Relaxed structures: amorphous Si66Al23B11 oxynitride with 20% N

A learned potential made each cell by melting and quenching, and DFT then relaxed it at 0 K.

A cell of the glass, with its volume free (Al9B4N13O50Si25), relaxed in r2SCAN+rVV10:
101
Lattice="11.2852 0 0 0 11.2852 0 0 0 11.2852" pbc="T T T"
N 1.326 4.59 0.092
B 0.43 5.48 0.055
Al 0.393 0.696 0.18
O 1.831 1.918 0.294
O 2.717 8.788 0.268
O 4.095 0.29 0.412
O 9.411 3.85 0.584
Si 6.866 8.788 1.031
O 10.44 1.469 1.063
O 5.499 9.602 1.127
Si 2.844 0.928 1.175
O 1.61 10.993 1.225
O 8.048 9.777 1.54
O 5.726 2.973 1.562
Si 9.981 2.859 1.746
Si 2.301 9.412 1.717
O 6.807 7.502 2.034
O 3.365 1.859 2.338
O 10.4 8.989 2.267
O 11.228 3.576 2.483
O 1.565 8.304 2.574
Si 4.987 2.145 2.688
Al 5.225 10.347 2.663
O 8.721 2.837 2.792
Si 9.058 9.668 2.814
N 3.358 10.223 2.814
O 5.633 0.7 3.027
Al 0.007 7.812 3.149
O 10.924 6.129 3.176
Si 6.764 7.957 3.62
N 9.277 11.099 3.631
Si 11.227 4.638 3.733
O 5.742 9.169 3.844
N 8.353 8.531 3.945
O 4.789 2.986 4.065
B 8.677 0.708 4.31
Si 2.855 10.721 4.296
Si 8.599 3.28 4.354
O 1.319 4.635 4.535
O 6.471 6.681 4.573
O 10.018 3.996 4.693
O 7.458 4.278 4.945
N 3.126 0.914 5.043
O 10.813 8.305 4.97
N 8.153 1.756 5.052
Si 9.217 7.982 5.249
N 1.658 10.244 5.347
Si 4.17 2.266 5.374
Si 7.423 5.782 5.527
O 8.961 6.401 5.478
O 0.311 1.466 5.658
Si 1.678 0.594 6.01
Al 1.92 4.304 6.098
O 5.47 1.785 6.212
O 3.22 3.196 6.248
Al 0.532 9.123 6.236
Si 7.001 1.342 6.297
O 7.091 11.031 6.439
B 11.177 2.228 6.719
O 8.718 8.582 6.736
O 0.392 3.525 6.852
O 7.036 6.032 7.076
O 2.323 5.6 7.166
O 0.922 7.841 7.295
O 11.098 10.329 7.251
Al 7.951 10.045 7.527
O 7.593 2.104 7.624
N 1.841 0.863 7.652
Al 7.844 7.345 7.838
N 10.441 1.841 7.964
Si 1.516 6.602 8.071
O 6.839 8.78 8.303
Si 10.665 0.003 8.452
Si 8.759 1.51 8.545
B 2.42 1.868 8.624
Al 0.098 3.612 8.615
O 0.194 5.628 8.592
N 8.962 11.107 8.621
O 9.067 6.978 8.996
O 2.583 9.595 9.023
Si 2.042 11.102 9.025
N 1.771 3.03 9.168
N 3.282 0.968 9.415
O 9.666 4.374 9.43
Si 10.143 5.975 9.505
O 2.2 7.073 9.483
O 4.597 8.099 9.748
Si 5.931 9.014 9.687
O 5.504 10.564 9.656
N 0.465 11.229 9.796
O 8.694 2.125 10.027
Si 3.02 8.371 10.005
Si 4.741 0.624 10.208
O 5.792 1.794 10.239
Si 8.534 3.638 10.546
O 7.054 4.192 10.595
O 7.015 8.434 10.744
Si 2.328 3.409 10.756
O 3.886 3.645 10.924
O 10.735 6.316 11.008
Al 5.605 3.279 11.142

A cell of the glass, with its volume free (Al8B4N12O50Si25), relaxed in r2SCAN+rVV10:
99
Lattice="10.591 0 0 0 10.591 0 0 0 10.591" pbc="T T T"
O 0.641 8.163 0.057
O 3.277 7.208 0.261
O 8.17 2.612 0.42
B 0.756 3.026 0.427
O 2.139 2.791 0.475
O 1.058 5.673 0.687
Si 1.754 7.182 0.815
O 4.976 9.303 0.769
O 2.441 9.661 0.836
Si 3.736 10.584 0.802
O 8.02 10.454 0.92
Al 7.629 6.4 0.989
Al 0.698 9.876 1.101
O 8.976 5.226 1.214
O 0.118 2.972 1.639
N 4.284 3.972 1.611
Al 6.703 9.601 1.612
Si 3.12 2.823 1.806
Al 10.454 4.649 1.905
B 5.145 4.906 1.859
N 3.624 1.129 2.071
O 7.543 8.005 2.114
N 6.05 5.891 2.197
O 1.551 7.46 2.333
O 10.093 9.121 2.255
O 1.082 0.215 2.798
Si 8.931 8.209 2.915
O 6.261 10.433 3.026
Si 2.65 0.374 3.259
O 2.309 2.953 3.253
O 3.272 9.429 3.446
O 9.611 6.884 3.59
N 0.38 4.856 3.749
Al 0.982 6.689 3.773
O 7.72 4.805 3.897
Si 6.389 5.718 3.897
Al 0.007 9.922 3.957
O 6.079 2.3 4.143
O 8.713 9.215 4.142
Si 6.184 0.691 4.358
N 2.842 6.763 4.392
Si 1.444 3.63 4.463
Al 9.257 5.278 4.493
Si 2.635 8.381 4.485
O 0.987 8.497 4.549
N 5.082 4.917 4.742
O 2.496 0.734 4.859
O 6.789 7.012 4.897
O 4.944 0.079 5.197
Si 5.71 3.397 5.299
Si 3.586 5.599 5.319
O 7.357 0.425 5.439
O 0.728 2.547 5.436
O 2.486 4.411 5.435
N 10.026 0.122 5.509
Si 8.521 9.943 5.607
Si 3.548 0.105 5.905
O 3.128 8.996 6.043
O 4.513 2.61 6.076
O 9.217 5.024 6.179
Si 10.367 1.556 6.348
O 6.86 3.715 6.357
Si 6.859 7.574 6.439
O 8.053 8.681 6.543
O 9.04 2.413 6.563
O 5.462 8.353 6.727
Si 8.384 3.843 6.943
N 3.637 6.327 6.966
Si 3.969 8.007 7.218
N 3.441 0.661 7.478
Si 4.044 2.308 7.576
O 6.935 6.459 7.633
O 0.261 0.998 7.831
O 3.093 3.551 7.949
Si 3.449 5.114 8.223
O 8.302 4.053 8.494
O 5.315 2.225 8.585
N 3.715 8.925 8.704
O 9.945 9.135 8.696
B 3.616 10.419 8.659
O 4.909 5.103 8.912
Si 10.052 0.182 9.01
O 2.164 5.584 9.044
Si 6.247 6.004 9.045
O 10.336 6.374 9.024
O 8.524 0.755 9.109
B 5.18 1.379 9.636
Si 0.712 5.204 9.637
Si 9.883 7.819 9.656
N 3.948 0.61 9.834
O 5.699 7.404 9.761
N 0.05 3.721 9.929
Al 8.674 4.051 10.192
O 7.143 5.356 10.205
Si 4.368 8.197 10.182
O 0.176 0.355 10.444
O 6.168 1.089 10.484
Si 7.823 1.146 10.545
O 8.55 7.6 10.488

A cell of the glass, with its volume free (Al9B4N13O50Si25), relaxed in r2SCAN+rVV10:
101
Lattice="10.8516 0 0 0 10.8516 0 0 0 10.8516" pbc="T T T"
O 8.189 8.604 0.084
Si 10.594 4.503 0.189
O 4.076 0.402 0.367
Si 4.583 1.954 0.479
O 0.438 7.752 0.537
O 0.874 3.427 0.58
O 0.634 0.379 0.753
O 5.701 9.214 0.802
Si 9.817 0.545 0.945
O 3.295 2.824 0.923
O 4.312 6.068 0.894
O 9.285 2.108 1.013
Si 5.873 5.611 1.231
Si 7.081 8.483 1.245
O 3.151 8.91 1.193
Si 4.376 9.954 1.259
O 10.131 5.395 1.416
N 5.854 2.02 1.572
O 6.742 6.935 1.557
Si 1.866 2.838 1.685
Al 10.745 6.949 2
B 6.451 3.078 2.321
Si 0.818 0.086 2.377
N 6.061 4.463 2.44
O 7.611 9.348 2.475
N 9.948 10.67 2.539
Si 2.467 8.333 2.589
N 1.664 6.851 2.699
N 1.576 1.572 2.801
O 1.908 4.018 2.927
O 4.588 10.594 2.873
O 9.772 7.945 3
O 1.578 9.643 3.011
Si 9.062 9.366 3.251
Al 5.291 1.481 3.362
Si 2.32 5.551 3.495
O 3.814 8.252 3.535
O 6.912 2.529 3.584
O 4.234 2.936 3.747
O 3.933 5.569 3.66
Si 5.018 4.395 3.812
Si 4.542 9.509 4.225
Al 1.789 2.646 4.251
O 6.051 9.173 4.621
N 8.995 3.972 4.762
N 8.545 9.633 4.87
O 5.162 0.923 5.03
Si 7.456 3.452 4.975
O 1.759 5.287 4.995
N 5.979 4.447 5.229
B 7.195 9.64 5.246
O 0.417 2.982 5.311
O 3.518 9.845 5.443
B 9.947 3.516 5.617
O 2.659 2.059 5.663
Si 4.2 1.685 6.047
O 7.426 2.35 6.198
Si 2.165 5.686 6.505
O 10.83 9.073 6.488
Al 9.347 9.945 6.509
O 7.021 10.101 6.577
Si 5.137 4.522 6.736
O 3.748 5.373 6.687
O 1.933 7.254 6.688
O 9.39 0.69 7.125
Al 0.934 2.893 7.069
Si 3.592 9.883 7.053
N 4.7 2.87 7.166
N 9.882 3.293 7.168
Si 8.591 2.08 7.344
O 7.053 7.661 7.31
O 3.953 0.608 7.399
O 1.182 4.729 7.415
Si 1.105 8.456 7.404
O 9.503 6.232 7.627
O 4.781 8.962 7.597
Si 6.377 9.112 7.698
O 2.207 9.608 7.75
N 6.114 4.746 8.083
Si 8.41 7.247 8.159
Al 10.273 4.8 8.292
O 1.845 2.257 8.382
O 8.987 8.82 8.428
Al 3.515 2.075 8.463
Al 6.119 2.946 8.519
N 7.69 2.192 8.775
O 0.65 7.902 8.832
O 6.785 9.802 9.103
Si 6.304 5.767 9.371
O 7.717 6.562 9.455
O 5 6.754 9.582
O 4.788 2.351 9.718
Si 8.314 9.693 9.738
O 9.655 3.804 9.866
O 0.372 5.561 9.857
O 2.686 6.785 10.13
Si 1.088 7.072 10.12
Al 8.791 2.13 10.178
N 9.054 0.207 10.308
B 3.975 6.562 10.498
O 6.375 4.838 10.729

A cell of the glass, with its volume free (Al8B4N12O48Si24), relaxed in r2SCAN+rVV10:
96
Lattice="10.7072 0 0 0 10.7072 0 0 0 10.7072" pbc="T T T"
Al 5.744 7.991 0.19
O 7.932 10.618 0.274
O 6.398 6.417 0.361
N 0.054 5.587 0.688
O 8.8 8.171 0.745
O 2.055 3.921 0.817
Al 8.401 3.612 0.885
N 6.5 3.71 0.877
O 4.215 5.269 0.978
Si 10.54 1.242 1.087
Si 5.8 5.201 1.293
Si 8.806 9.69 1.281
Si 2.534 10.658 1.422
Al 9.583 6.797 1.513
O 10.225 10.392 1.5
N 1.515 1.308 1.656
Si 1.256 4.977 1.763
O 5.882 8.655 1.811
N 9.443 2.414 1.899
O 8.44 5.417 2.013
O 3.91 0.074 2.251
O 2.043 6.323 2.315
O 2.081 9.137 2.464
O 8.057 9.821 2.74
B 7.459 6.058 2.776
O 10.523 7.592 2.764
Si 1.528 2.322 3.04
O 1.135 3.925 3.009
N 6.112 5.565 2.962
Si 1.374 7.679 2.972
Si 6.945 8.695 3.005
O 7.796 7.311 3.215
B 9.585 2.384 3.34
Al 3.627 9.588 3.464
O 0.13 1.764 3.732
O 4.234 7.939 3.684
O 2.621 1.935 4.142
N 9.071 2.707 4.643
Si 5.678 5.425 4.629
O 1.86 7.518 4.573
O 6.415 9.178 4.551
Si 3.412 7.123 4.795
O 3.275 10.278 5.015
O 6.472 4.195 5.228
N 4.014 5.587 5.202
Si 2.439 0.883 5.419
O 6.322 6.734 5.424
Si 10.491 2.058 5.513
Al 8.144 3.946 5.581
N 0.78 0.564 5.719
Si 5.827 8.174 5.837
Al 7.535 9.995 5.886
O 7.198 0.961 6.028
O 0.818 3.233 5.985
O 9.286 5.198 6.028
O 4.133 8.133 6.109
O 9.214 9.769 6.079
O 2.936 1.74 6.717
B 3.791 5.247 6.662
Si 10.405 10.584 6.8
O 2.962 4.288 7.042
O 6.587 8.953 6.972
Si 1.979 3.011 7.135
O 10.231 7.39 7.215
B 3.352 8.724 7.205
Si 7.994 1.532 7.286
N 9.72 1.456 7.275
O 7.879 3.199 7.257
Si 9.589 5.907 7.428
O 4.333 6.046 7.685
N 2.345 7.815 7.754
O 3.814 9.798 7.819
O 0.392 9.719 7.986
Si 0.661 8.141 8.121
O 8.157 5.678 8.248
O 7.467 0.669 8.55
O 1.246 2.864 8.54
O 10.688 5.271 8.501
Si 7.813 4.143 8.699
Si 3.322 6.762 8.771
Al 10.316 2.432 8.993
O 6.24 3.868 8.951
Al 3.987 9.611 9.536
O 0.505 7.554 9.629
N 2.415 5.666 9.671
N 8.865 3.418 9.776
Si 0.684 5.923 9.841
O 4.206 7.782 9.786
Si 6.785 0.237 9.94
O 5.774 9.615 9.949
O 4.078 3.292 10.034
O 10.508 1.265 10.219
Si 5.678 3.054 10.249
O 5.777 1.435 10.272
Si 3.234 4.508 10.636
O 2.79 10.168 10.627

A cell of the glass, with its volume free (Al9B5N12O51Si24), relaxed in r2SCAN+rVV10:
101
Lattice="10.8307 0 0 0 10.8307 0 0 0 10.8307" pbc="T T T"
O 1.967 9.873 0.058
Al 5.605 9.792 0.34
B 0.833 10.574 0.362
O 5.903 5.049 0.61
B 2.681 8.846 0.6
O 2.257 7.577 0.694
Al 0.423 2.217 0.832
O 8.565 5.111 0.847
O 3.239 4.926 0.896
O 7.136 2.857 1.113
O 3.983 9.144 1.065
Si 7.202 4.524 1.383
Al 10.064 4.463 1.375
O 8.87 8.488 1.391
O 7.953 0.577 1.549
Si 7.257 8.28 1.454
O 0.078 10.234 1.467
O 2.002 2.257 1.575
N 9.847 2.717 1.899
Si 8.376 2.019 2.04
O 0.212 5.575 2.25
N 6.269 9.522 2.153
O 6.974 6.965 2.318
Si 9.947 9.259 2.311
O 3.844 0.443 2.618
Al 3.442 4.843 2.703
Al 4.557 9.71 2.71
Si 2.846 1.653 2.77
O 7.02 4.573 3.003
O 0.092 8.145 2.989
O 4.777 5.853 3.125
Al 7.341 10.701 3.093
O 3.889 2.996 3.164
Si 6.334 6.006 3.444
Si 10.665 6.605 3.416
N 9.07 10.054 3.524
O 7.849 1.853 3.694
O 1.743 1.188 3.912
O 9.15 6.38 3.976
N 2.734 4.664 4.48
O 4.312 9.293 4.478
O 6.154 10.782 4.474
O 0.674 6.347 4.743
O 3.064 7.347 4.691
O 10.187 2.001 4.789
Si 3.912 3.499 4.803
O 6.847 6.544 4.916
Si 0.701 1.202 5.109
Si 9.326 9.931 5.142
Si 8.624 1.773 5.158
Si 2.176 6.078 5.218
B 3.169 8.613 5.191
B 5.147 10.254 5.151
Si 8.408 6.873 5.332
O 5.294 4.117 5.406
O 3.817 2.051 5.536
O 0.134 10.446 5.652
O 8.484 0.3 5.834
N 8.969 8.46 5.801
N 2.482 9.273 6.149
O 1.382 1.896 6.375
O 8.204 2.692 6.401
O 4.754 10.612 6.422
Si 4.476 1.302 6.797
O 1.992 6.045 6.818
Si 5.344 4.775 6.916
O 4.763 6.238 6.911
N 8.867 6.334 6.917
Si 1.143 9.613 6.961
O 5.841 1.923 7.306
Si 9.413 7.94 7.379
N 0.284 8.222 7.619
Si 7.198 2.741 7.689
O 4.12 3.893 7.688
N 6.844 4.422 7.666
Si 1.628 1.617 7.941
Si 1.419 6.939 8.039
O 1.226 0.041 8.052
O 3.395 1.688 8.134
Si 8.234 5.341 8.15
Al 4.402 7.143 8.332
O 5.801 8.136 8.362
O 8.486 8.594 8.54
O 1.044 2.948 8.64
B 4.127 3.01 8.7
O 9.522 4.417 8.669
O 2.739 7.652 8.741
O 7.527 2.262 9.178
Si 0.228 4.29 9.247
Si 7.148 7.89 9.226
N 1.055 5.778 9.264
O 7.649 6.32 9.299
O 4.136 5.912 9.704
N 4.706 3.137 9.971
Al 6.287 2.018 10.416
Al 2.452 6.304 10.401
O 5.572 0.491 10.486
O 0.528 0.895 10.548
Si 4.554 4.67 10.691
N 6.676 8.397 10.726
O 0.233 3.843 10.824

A cell of the glass, with its volume free (Al9B4N13O50Si25), relaxed in r2SCAN+rVV10:
101
Lattice="10.6487 0 0 0 10.6487 0 0 0 10.6487" pbc="T T T"
Si 3.235 5.304 0.183
Si 6.977 3.533 0.257
N 8.772 0.768 0.433
N 4.082 3.788 0.484
Si 3.097 9.792 0.503
Si 9.86 7.453 0.699
O 0.053 2.656 0.77
O 1.766 10.47 0.891
N 7.044 9.513 1.027
B 5.812 10.051 1.04
O 3.274 8.287 1.084
O 4.644 10.492 1.057
O 0.622 7.786 1.4
O 2.479 5.886 1.535
O 6.055 7.142 1.478
O 6.55 3.498 1.85
O 8.661 7.355 1.807
Si 2.128 7.452 1.832
O 2.27 2.151 2.059
Si 4.919 3.58 2.08
Si 7.23 8.046 2.074
Si 0.745 2.596 2.179
Al 8.756 0.806 2.313
O 4.621 2.203 2.923
O 0.687 4.046 2.896
O 4.573 4.806 3.109
O 9.536 9.983 3.06
O 3.301 10.581 3.243
N 10.478 1.508 3.273
Si 3.181 1.557 3.257
O 2.274 8.008 3.396
B 0.003 0.044 3.466
O 7.497 0.675 3.551
O 7.045 8.528 3.564
Si 2.44 9.501 4.032
O 10.569 6.27 4.093
Si 0.874 4.965 4.22
O 0.961 10.165 4.271
Al 8.252 9.459 4.369
O 2.418 1.977 4.616
Si 4.009 5.195 4.585
N 2.364 5.528 4.704
Si 6.598 0.845 4.918
Al 0.728 2.12 4.942
O 5.347 10.52 4.917
O 4.441 6.69 5.238
O 9.3 8.47 5.218
O 0.38 3.847 5.379
Si 10.145 7.167 5.404
O 3.146 9.06 5.443
O 6.467 2.244 5.578
Al 2.634 7.187 5.598
O 4.51 4.095 5.676
O 7.678 10.464 5.87
O 0.927 7.724 6.042
O 9.333 6.09 6.249
Al 4.586 9.806 6.279
O 0.382 1.818 6.665
O 6.684 6.376 6.696
Al 5.067 6.882 6.938
O 7.875 4.046 7.019
Si 8.028 5.621 7.081
Al 6.728 2.793 7.231
Al 0.76 3.61 7.157
Si 4.007 3.915 7.214
O 2.467 3.532 7.335
O 4.138 0.361 7.381
O 5.586 8.652 7.352
Si 8.066 0.039 7.512
N 2.998 7.396 7.506
O 9.654 10.35 7.526
Al 1.448 8.449 7.724
O 4.197 5.487 7.849
Si 0.258 0.663 7.874
O 7.718 1.522 7.896
N 1.594 10.332 8.045
N 5.108 3.097 8.165
O 0.081 4.667 8.313
B 3.058 6.246 8.34
B 6.406 8.697 8.544
Si 3.139 0.236 8.618
O 8.447 6.032 8.588
O 0.439 7.451 8.695
N 7.394 9.725 8.794
O 10.501 1.686 9.069
Si 0.533 5.937 9.239
O 6.258 7.685 9.446
N 2.255 5.677 9.451
O 3.372 1.582 9.563
O 3.587 9.656 9.598
Si 4.584 2.673 9.75
Si 8.611 5.151 9.922
N 8.548 3.419 10.212
Si 9.61 2.096 10.359
O 6.047 2.259 10.39
O 4.433 6.285 10.401
Si 8.212 9.901 10.397
N 6.967 5.216 10.503
O 9.349 8.754 10.477
N 10.029 5.929 10.578
Si 5.97 6.565 10.601
